Relaxed point defects in SbBrTe2Mg4 (I-42m)

Each is one defect in a periodic cell, named by the atoms that it adds and removes. Nearby atoms may have rearranged, and its site needn't be the most stable one. Unless it was free, the lattice is the bulk crystal's, which may come from another functional.

Mg in place of one Sb atom (Br6Mg25Sb5Te12, charge -3), loosely relaxed in r2SCAN+rVV10:
48
Lattice="3.1636 -9.4909 -6.5482 3.1636 9.4909 -6.5482 9.4909 -3.1636 6.5482" pbc="T T T"
Mg 5.808 -1.124 -11.467
Te 6.272 -3.241 -9.786
Te 9.508 -0.01 -9.786
Mg 7.999 -1.797 -8.245
Mg 4.771 1.66 -8.235
Mg 3.857 -6.165 -7.403
Sb 3.321 -3.456 -6.646
Br 6.364 -0.061 -6.567
Sb 9.465 3.118 -6.6
Sb 3.237 3.2 -6.648
Br 6.711 -6.27 -6.537
Sb 9.64 -3.109 -6.522
Br 6.301 6.273 -6.498
Mg 14.719 -1.784 -6.056
Br 12.437 0.326 -6.098
Mg 4.764 -8.189 -5.205
Mg 4.65 -1.765 -4.972
Mg 7.961 1.569 -4.952
Mg 8.086 -4.668 -4.929
Mg 4.669 4.745 -4.912
Mg 11.111 -1.628 -4.799
Te 9.286 6.194 -3.535
Te 3.098 -0.111 -3.365
Te 9.569 -6.364 -3.268
Te 3.286 -6.309 -3.269
Te 6.368 -3.205 -3.277
Te 12.831 -3.242 -3.314
Te 6.296 3.102 -3.328
Te 9.481 -0.027 -3.225
Mg 11.355 -4.933 -1.653
Mg 4.713 1.446 -1.737
Mg 11.165 1.599 -1.687
Mg 7.847 4.728 -1.653
Mg 7.903 -7.888 -1.607
Mg 7.873 -1.599 -1.586
Mg 4.735 -4.725 -1.54
Mg 0.928 -0.353 -1.105
Br 9.417 3.099 -0.215
Br 9.539 -3.252 -0.062
Sb 6.259 -0.048 -0.073
Mg 7.831 1.585 1.42
Mg 11.245 -1.571 1.485
Mg 4.633 -1.541 1.498
Mg 7.862 -4.965 1.639
Mg 11.181 -7.606 1.869
Te 9.542 0.058 2.908
Te 9.552 -6.059 3.498
Mg 8.239 -2.039 4.231

Mg in place of one Sb atom (Br6Mg25Sb5Te12, charge +2, atomic moments summing to 0.3 μB), relaxed in r2SCAN+rVV10:
48
Lattice="3.1636 -9.4909 -6.5482 3.1636 9.4909 -6.5482 9.4909 -3.1636 6.5482" pbc="T T T"
Mg 5.693 -1.318 -11.605
Te 6.471 -3.249 -9.773
Te 6.159 3.283 -9.804
Mg 4.643 -4.501 -8.103
Mg 7.961 -1.585 -8.119
Mg 4.69 1.505 -8.143
Sb 9.67 -3.082 -6.67
Sb 9.437 3.082 -6.616
Br 6.395 -6.158 -6.499
Sb 3.145 -2.93 -6.489
Br 6.321 -0.058 -6.549
Br 6.311 6.245 -6.449
Mg 8.097 -4.44 -4.963
Mg 11.261 -1.704 -4.984
Mg 8.024 1.436 -4.985
Mg 4.629 4.501 -4.93
Mg 4.508 -1.542 -4.613
Mg 5.253 -7.139 -4.391
Te 13.058 -3.271 -3.574
Te 6.241 -9.463 -3.414
Te 9.557 -0.224 -3.375
Te 6.263 2.897 -3.403
Te 9.405 6.274 -3.385
Te 9.479 -6.212 -3.294
Te 6.285 -3.176 -3.249
Te 12.527 3.259 -3.138
Te 2.875 -0.038 -2.863
Mg 11.325 -4.703 -1.846
Mg 7.616 4.654 -1.827
Mg 7.864 -7.845 -1.702
Mg 11.038 1.327 -1.666
Mg 10.943 -11.039 -1.601
Mg 4.729 -4.762 -1.569
Mg 7.922 -1.615 -1.605
Mg 4.802 1.461 -1.546
Mg 11.048 5.004 -1.373
Mg 1.336 -1.589 -1.081
Br 9.446 3.147 -0.355
Br 9.529 -9.365 0.001
Br 9.508 -3.191 0.012
Sb 12.563 -0.171 0
Sb 6.451 -0.008 0.011
Mg 7.849 -4.807 1.441
Mg 4.76 -1.488 1.491
Mg 11.081 -7.65 1.604
Mg 11.059 -1.598 1.759
Mg 7.795 1.46 1.817
Te 9.497 0.01 3.464

Mg in place of one Sb atom (Br6Mg25Sb5Te12, charge -2, atomic moments summing to 0.2 μB), relaxed in r2SCAN+rVV10:
48
Lattice="3.1636 -9.4909 -6.5482 3.1636 9.4909 -6.5482 9.4909 -3.1636 6.5482" pbc="T T T"
Te 9.38 0.001 -9.928
Te 6.379 2.995 -9.941
Te 6.218 -3.128 -9.81
Mg 4.555 -4.72 -8.267
Mg 4.629 1.685 -8.256
Mg 7.947 -1.65 -8.245
Br 6.39 -6.17 -6.793
Br 6.292 0.023 -6.579
Sb 9.46 -3.101 -6.53
Br 12.563 0.027 -6.432
Br 6.61 6.092 -6.24
Mg 4.061 -8.513 -5.564
Mg 14.54 -4.372 -5.104
Mg 7.843 -4.687 -5.037
Mg 4.599 -1.594 -5.015
Mg 7.941 1.638 -4.952
Mg 10.963 -1.582 -4.865
Mg 4.608 4.79 -4.926
Te 3.133 0.051 -3.366
Te 9.34 -6.345 -3.345
Te 6.189 -3.196 -3.345
Te 12.607 -3.188 -3.314
Te 6.369 3.276 -3.331
Te 9.384 0.014 -3.19
Te 9.746 6.328 -2.984
Mg 4.751 1.699 -1.803
Mg 7.782 -7.979 -1.659
Mg 4.738 -4.945 -1.68
Mg 11.042 -4.835 -1.715
Mg 7.684 -1.581 -1.652
Mg 11.073 1.641 -1.606
Mg 7.878 4.839 -1.563
Mg 11.564 -11.127 -1.117
Mg 12.856 5.15 -0.985
Mg 2.992 -0.634 -0.446
Br 9.377 -3.13 -0.051
Sb 5.957 -0.131 -0.066
Br 9.19 2.979 -0.086
Sb 6.361 -6.354 -0.014
Sb 12.54 -6.347 -0.039
Sb 12.621 0.046 -0.033
Mg 7.597 1.465 1.507
Mg 11.062 -1.452 1.609
Mg 11.126 -7.897 1.704
Mg 7.824 -4.851 1.706
Mg 4.922 -1.673 2.009
Te 9.289 0.016 3.156
Te 9.534 -6.275 3.329

Mg in place of one Sb atom (Br6Mg25Sb5Te12, charge -4, atomic moments summing to 0.2 μB), relaxed in r2SCAN+rVV10:
48
Lattice="3.1636 -9.4909 -6.5482 3.1636 9.4909 -6.5482 9.4909 -3.1636 6.5482" pbc="T T T"
Mg 5.636 -1.132 -11.56
Te 6.374 -3.144 -9.826
Te 6.437 3.133 -9.684
Mg 8.096 -1.704 -8.276
Mg 4.675 1.653 -8.152
Mg 3.698 -6.128 -7.347
Br 6.691 -6.228 -6.677
Mg 14.649 -2.082 -6.636
Sb 3.22 -3.447 -6.549
Sb 9.601 -3.083 -6.47
Br 6.416 -0.03 -6.525
Br 6.277 6.211 -6.519
Br 12.439 0.282 -6.108
Mg 4.452 -8.234 -5.22
Mg 8.015 -4.715 -4.982
Mg 4.661 -1.776 -4.964
Mg 8.062 1.646 -4.959
Mg 4.638 4.679 -4.924
Mg 11.181 -1.67 -4.773
Te 9.222 6.358 -3.413
Te 6.301 -9.331 -3.268
Te 9.509 -6.378 -3.304
Te 6.327 -3.266 -3.295
Te 3.211 -0.112 -3.3
Te 6.349 3.125 -3.321
Te 12.846 -3.314 -3.249
Te 9.503 -0.038 -3.238
Te 12.744 3.317 -2.909
Mg 11.316 -4.998 -1.686
Mg 7.873 -1.629 -1.652
Mg 4.807 1.474 -1.682
Mg 11.157 1.5 -1.567
Mg 7.838 4.79 -1.615
Mg 7.876 -7.83 -1.524
Mg 4.814 -4.796 -1.452
Mg 1.011 -0.497 -1.312
Br 9.586 -3.295 -0.361
Br 9.388 3.111 -0.204
Sb 6.288 -0.126 -0.035
Sb 12.579 -0.138 0.085
Sb 6.522 -6.185 0.154
Mg 7.807 1.578 1.431
Mg 4.525 -1.518 1.513
Mg 10.971 -1.743 1.689
Mg 8.09 -4.622 1.856
Mg 11.147 -7.732 1.954
Te 9.774 0.479 2.956
Mg 8.574 -1.978 3.633

Te in place of one Sb atom (Br16Mg64Sb15Te33, charge +1), relaxed in r2SCAN+rVV10:
128
Lattice="12.6545 12.6545 0 -12.6545 12.6545 0 0 12.6545 13.0964" pbc="T T T"
Te 0.002 0.007 0
Sb -6.326 6.334 0
Sb 0 6.356 0
Br 3.163 9.495 0.002
Sb -6.303 12.661 0.003
Sb 0.001 12.661 0
Br -9.511 15.8 0.013
Br -3.16 15.818 0.003
Br -3.138 22.169 0.011
Mg -1.538 4.847 1.624
Mg -4.791 7.871 1.617
Mg 1.531 7.879 1.632
Mg -7.813 11.123 1.625
Mg -1.526 11.131 1.623
Mg 4.786 11.126 1.628
Mg -4.779 14.191 1.635
Mg 1.531 14.187 1.623
Mg 7.813 14.198 1.622
Mg -1.526 17.44 1.628
Mg 4.79 17.451 1.613
Mg 1.54 20.474 1.625
Mg -11.057 14.259 1.656
Mg -7.836 17.476 1.659
Mg -4.812 20.496 1.66
Mg -1.598 23.72 1.652
Te -0.025 3.154 3.238
Te -9.504 12.641 3.237
Te 9.501 12.68 3.237
Te 0.021 22.166 3.235
Te -3.17 6.345 3.284
Te 3.153 6.338 3.285
Te -6.313 9.494 3.284
Te -0.001 9.502 3.282
Te 6.319 9.5 3.284
Te -3.152 12.658 3.281
Te 3.164 12.663 3.275
Te -6.314 15.819 3.288
Te 0.011 15.82 3.278
Te 6.317 15.832 3.279
Te -3.149 18.977 3.283
Te 3.175 18.98 3.283
Mg -1.629 7.975 4.93
Mg -4.682 11.033 4.929
Mg 1.636 11.03 4.919
Mg -7.962 14.285 4.913
Mg -1.623 14.291 4.921
Mg 4.69 14.288 4.926
Mg -11.032 17.345 4.911
Mg -4.678 17.346 4.944
Mg 1.636 17.346 4.928
Mg 7.956 17.358 4.923
Mg -7.97 20.625 4.942
Mg -1.622 20.625 4.912
Mg 4.702 20.618 4.925
Mg -4.689 23.684 4.912
Mg 1.627 23.688 4.935
Mg -1.632 26.94 4.938
Br -0.001 6.329 6.547
Br -6.324 12.657 6.548
Br 6.328 12.656 6.548
Sb 9.488 15.825 6.539
Br -6.326 18.982 6.547
Br 0.006 18.985 6.546
Br 6.329 18.985 6.548
Sb -3.145 22.166 6.53
Sb 3.167 22.155 6.536
Br -0.002 25.311 6.539
Sb 3.147 28.462 6.528
Sb -3.16 9.501 6.561
Sb 3.152 9.51 6.564
Br 0.006 12.657 6.556
Sb -3.142 15.81 6.564
Sb 3.171 15.825 6.558
Mg -7.97 17.341 8.149
Mg -4.68 20.626 8.148
Mg -1.62 11.033 8.161
Mg -4.682 14.283 8.18
Mg 1.636 14.285 8.158
Mg -1.619 17.349 8.182
Mg 4.701 17.36 8.174
Mg -11.026 20.622 8.18
Mg 1.632 20.631 8.165
Mg 7.96 20.616 8.169
Mg -7.961 23.682 8.184
Mg -1.63 23.684 8.177
Mg 4.689 23.686 8.169
Mg -4.688 26.943 8.168
Mg 1.63 26.942 8.174
Mg -1.629 29.999 8.168
Te -6.332 15.813 9.806
Te 6.339 15.83 9.815
Te -9.496 18.975 9.808
Te -3.152 18.994 9.809
Te 3.175 19.004 9.813
Te 9.485 18.976 9.812
Te 6.325 22.147 9.811
Te -6.31 22.154 9.811
Te 0.005 22.157 9.818
Te -3.159 25.318 9.818
Te 3.16 25.312 9.817
Te -0.002 28.473 9.816
Te 0.031 15.814 9.854
Te -9.5 25.332 9.858
Te 9.515 25.299 9.859
Te -0.014 34.817 9.858
Mg -1.588 14.265 11.441
Mg -4.817 17.476 11.433
Mg -7.838 20.497 11.435
Mg -11.056 23.717 11.443
Mg 1.542 17.506 11.472
Mg -1.531 20.533 11.463
Mg 4.797 20.529 11.478
Mg -4.781 23.783 11.467
Mg 1.53 23.787 11.473
Mg 7.823 23.779 11.469
Mg -7.812 26.85 11.473
Mg -1.526 26.842 11.471
Mg 4.786 26.845 11.461
Mg -4.788 30.104 11.481
Mg 1.535 30.093 11.463
Mg -1.533 33.125 11.469
Br -3.141 15.801 13.081
Sb 6.329 18.989 13.094
Br -3.161 22.15 13.093
Br -9.511 22.17 13.083
Sb 6.308 25.313 13.092
Br 3.165 28.472 13.092
Sb 0.006 31.619 13.095

Te in place of one Br atom (Br15Mg64Sb16Te33, charge -1), relaxed in r2SCAN+rVV10:
128
Lattice="12.6545 12.6545 0 -12.6545 12.6545 0 0 12.6545 13.0964" pbc="T T T"
Sb 0.002 6.321 0.003
Br 9.486 9.486 0.002
Sb -6.328 12.656 0.001
Br -9.493 15.813 0.003
Br 9.491 15.812 0.007
Sb 6.328 18.979 0.004
Br 3.16 22.143 0.006
Sb -0.007 25.308 0.02
Mg -1.519 4.793 1.632
Mg 1.536 7.849 1.623
Mg -4.788 7.859 1.614
Mg -7.853 11.131 1.627
Mg -1.521 11.125 1.615
Mg 4.795 11.118 1.618
Mg -4.799 14.187 1.622
Mg 1.524 14.174 1.614
Mg 7.847 14.174 1.624
Mg 4.789 17.443 1.614
Mg -7.857 17.45 1.628
Mg -1.538 17.451 1.621
Mg -4.804 20.505 1.626
Mg 1.516 20.504 1.623
Mg -11.131 14.178 1.663
Mg -1.534 23.781 1.664
Te -3.165 6.333 3.263
Te -6.314 9.486 3.26
Te -0.002 9.485 3.272
Te 6.315 9.485 3.271
Te -9.474 12.636 3.268
Te -3.163 12.647 3.269
Te 3.162 12.651 3.272
Te 9.461 12.665 3.27
Te -6.329 15.812 3.276
Te -0.001 15.813 3.268
Te 6.312 15.816 3.263
Te 12.636 15.827 3.276
Te -9.496 18.974 3.278
Te -3.168 18.975 3.274
Te 3.16 18.969 3.259
Te 0.007 22.121 3.266
Mg -1.63 7.947 4.927
Mg -4.701 11.019 4.925
Mg 1.634 11.014 4.92
Mg -7.993 14.294 4.928
Mg -1.639 14.286 4.917
Mg 4.696 14.284 4.927
Mg -11.012 17.309 4.931
Mg -4.7 17.344 4.923
Mg 1.626 17.353 4.922
Mg 7.933 17.37 4.908
Mg -7.966 20.608 4.923
Mg -1.653 20.641 4.927
Mg 4.718 20.586 4.903
Mg -4.679 23.66 4.925
Mg 1.603 23.695 4.966
Mg -1.617 26.908 4.976
Sb -3.163 9.486 6.544
Br -0.002 12.65 6.548
Br 6.325 12.651 6.549
Sb -3.165 15.813 6.549
Sb 3.157 15.818 6.545
Sb 9.449 15.857 6.518
Br -6.331 18.977 6.544
Br -0.006 18.979 6.546
Sb 3.2 22.102 6.509
Te -0.005 25.298 6.547
Br 6.325 25.303 6.547
Sb -9.448 15.856 6.585
Br 6.326 18.978 6.554
Sb -9.493 22.144 6.553
Sb -3.216 22.103 6.577
Br 0.002 31.629 6.551
Mg -1.616 23.69 8.121
Mg 1.606 26.91 8.117
Mg -1.636 11.012 8.176
Mg -4.702 14.282 8.17
Mg 1.634 14.288 8.179
Mg 4.693 17.346 8.173
Mg -7.934 17.373 8.196
Mg -1.635 17.352 8.171
Mg -11.022 20.604 8.174
Mg -4.725 20.587 8.193
Mg 1.641 20.641 8.163
Mg 7.959 20.611 8.173
Mg -7.956 23.676 8.173
Mg 4.659 23.662 8.163
Mg -4.663 26.947 8.169
Mg -1.64 29.967 8.17
Te -6.312 15.819 9.837
Te -0.007 15.814 9.826
Te 6.326 15.812 9.816
Te -3.168 18.969 9.836
Te 3.157 18.977 9.816
Te 9.491 18.976 9.816
Te -6.342 22.143 9.838
Te -0.018 22.12 9.823
Te 6.321 22.141 9.814
Te -9.495 25.304 9.828
Te -3.181 25.288 9.826
Te 3.182 25.322 9.825
Te 9.488 25.303 9.822
Te 0.02 28.485 9.826
Te 3.166 31.647 9.84
Te 0 34.795 9.826
Mg 1.524 23.779 11.427
Mg -1.525 26.83 11.432
Mg -1.53 14.174 11.48
Mg -4.789 17.444 11.488
Mg 1.533 17.45 11.473
Mg -7.864 20.517 11.489
Mg -1.521 20.502 11.472
Mg 4.793 20.506 11.463
Mg -11.137 23.783 11.484
Mg -4.802 23.786 11.472
Mg 7.848 23.769 11.469
Mg -7.855 26.841 11.473
Mg 4.798 26.83 11.467
Mg -4.8 30.102 11.463
Mg 1.521 30.105 11.47
Mg -1.54 33.159 11.472
Sb 6.324 18.977 13.09
Br -3.162 22.142 13.092
Br 3.16 22.14 13.089
Sb 0.002 25.303 13.076
Sb 6.323 25.304 13.092
Br -3.162 28.467 13.09
Br 3.162 28.468 13.093
Sb -0.007 31.632 13.092
